Relaxed surfaces of Li2CO3 (C2/c)

Miller indices refer to the conventional cell with roughly a = 8.3 Å, b = 5.0 Å, c = 6.1 Å, beta = 114.7°. A slab's termination, or an adsorbate's site, needn't be the most stable one. Unless it was free, the lattice is the bulk crystal's, which may come from another functional.

A (001) slab (4 C, 8 Li and 12 O atoms), relaxed in r2SCAN:
24
Lattice="4.8428 0 0 -2.2913 4.2665 0 0 0 23.4191" pbc="T T F"
Li 0.918 2.773 7.336
O 2.117 4.188 7.318
O 1.49 1.02 7.492
C -1.472 4.2 7.547
O -0.864 3.092 7.862
Li 3.284 1.293 7.978
Li -0.605 2.944 9.848
O 3.57 1.135 9.989
C 4.152 0.029 10.31
O 1.213 3.198 10.289
O 0.556 0.038 10.657
Li 1.835 1.489 10.793
Li -1.432 4.062 12.626
O 2.139 1.247 12.762
C 3.385 1.256 13.109
O -0.809 2.353 13.13
O 3.968 0.149 13.43
Li 1.009 2.607 13.571
Li 1.962 4.258 15.441
O 1.267 2.459 15.558
O 1.205 0.265 15.927
C 1.875 1.351 15.872
O 3.129 1.363 16.101
Li -0.515 2.778 16.083

A (10-2) slab (14 C, 28 Li and 42 O atoms), relaxed in r2SCAN:
84
Lattice="4.9712 0 0 0 15.1892 0 0 0 24.9148" pbc="T T F"
O 3.36 0.282 6.913
Li 2.177 14.049 6.894
O 0.319 14.358 6.852
C 4.648 0.276 6.956
O 0.31 1.381 7.134
Li 2.151 1.657 7.264
Li 4.663 2.576 8.45
O 2.138 12.814 8.37
Li 0.201 13.193 8.379
O 2.761 2.942 8.535
C 2.759 11.677 8.511
O 4.038 11.665 8.498
O 2.091 10.604 8.683
O 0.836 4.028 8.809
C 2.113 4.044 8.799
Li 0.253 10.294 8.782
O 2.762 5.106 9.073
Li 4.56 5.163 9.586
Li 2.74 14.022 9.816
O 4.66 14.406 9.88
C 0.332 0.326 10.045
O 1.609 0.331 10.069
O 4.651 1.431 10.198
Li 2.763 1.829 10.201
O 0.325 9.013 10.217
Li 2.255 9.422 10.198
Li 2.186 6.444 10.275
O 3.368 7.91 10.304
C 4.637 7.897 10.298
O 0.311 6.784 10.387
O 2.806 12.906 11.483
Li 4.703 13.28 11.513
Li 0.301 2.69 11.552
O 4.139 4.239 11.589
O 2.821 10.674 11.628
O 0.891 11.781 11.57
C 2.165 11.785 11.559
O 2.237 3.077 11.66
Li 4.728 10.273 11.655
C 2.864 4.202 11.755
O 2.217 5.289 12.002
Li 0.315 5.691 12.101
Li 2.17 14.167 12.814
O 0.268 14.569 12.912
C 4.593 0.467 13.16
O 3.318 0.429 13.326
O 0.249 1.592 13.255
O 1.594 8.077 13.345
O 4.636 9.184 13.286
Li 2.728 9.585 13.26
Li 2.185 1.979 13.363
Li 2.754 6.578 13.401
O 4.651 6.952 13.432
C 0.321 8.073 13.356
O 2.175 13.075 14.528
O 4.089 11.948 14.611
C 2.82 11.961 14.616
Li 0.3 13.414 14.64
Li 4.694 2.84 14.714
O 2.806 3.238 14.717
Li 0.23 10.436 14.717
O 2.161 10.845 14.698
O 0.877 4.338 14.845
C 2.154 4.343 14.87
O 2.797 5.452 15.034
Li 4.717 5.836 15.099
Li 2.897 14.696 15.329
O 4.694 14.752 15.842
C 0.373 0.625 16.116
O 1.65 0.641 16.106
Li 2.232 9.564 16.133
O 0.395 9.254 16.232
O 4.696 1.727 16.38
O 3.419 8.193 16.416
C 4.698 8.181 16.404
Li 2.793 2.092 16.465
Li 2.284 6.665 16.536
O 0.347 7.045 16.545
Li 0.335 3.012 17.651
O 2.176 3.288 17.781
C 2.808 4.393 17.959
O 4.097 4.387 18.001
Li 0.308 5.809 18.021
O 2.167 5.5 18.063

A (10-1) slab (8 C, 16 Li and 24 O atoms), relaxed in r2SCAN:
48
Lattice="4.9712 0 0 0 8.0638 0 0 0 23.9783" pbc="T T F"
Li 0.284 1.222 7.246
Li 2.201 5.254 7.246
O 2.122 1.526 7.268
O 0.363 5.558 7.268
O 4.062 2.553 7.629
O 3.395 6.584 7.629
C 2.785 2.539 7.662
C 4.672 6.571 7.662
O 2.158 3.584 8.125
O 0.327 7.616 8.125
Li 0.225 3.911 8.269
Li 2.261 7.943 8.269
Li 4.722 0.077 9.93
Li 2.735 4.109 9.93
O 2.818 0.432 10.079
O 4.639 4.464 10.079
O 0.893 1.445 10.544
C 2.166 1.444 10.549
C 0.32 5.475 10.549
O 1.593 5.477 10.544
O 2.812 2.458 11.025
O 4.645 6.49 11.025
Li 4.718 2.805 11.177
Li 2.739 6.837 11.177
Li 2.232 3.066 12.801
Li 0.253 7.098 12.801
O 0.327 3.413 12.953
O 2.159 7.445 12.953
C 2.806 0.396 13.43
O 4.079 0.394 13.434
O 3.378 4.426 13.434
C 4.651 4.428 13.43
O 2.153 1.407 13.9
O 0.332 5.439 13.9
Li 0.249 1.763 14.048
Li 2.237 5.795 14.048
Li 2.711 1.96 15.71
Li 4.746 5.992 15.71
O 4.644 2.287 15.853
O 2.813 6.319 15.853
C 0.3 3.332 16.316
O 1.576 3.319 16.349
O 0.909 7.351 16.349
C 2.186 7.364 16.316
O 2.849 0.313 16.71
Li 4.687 0.617 16.732
O 4.608 4.345 16.71
Li 2.77 4.649 16.732
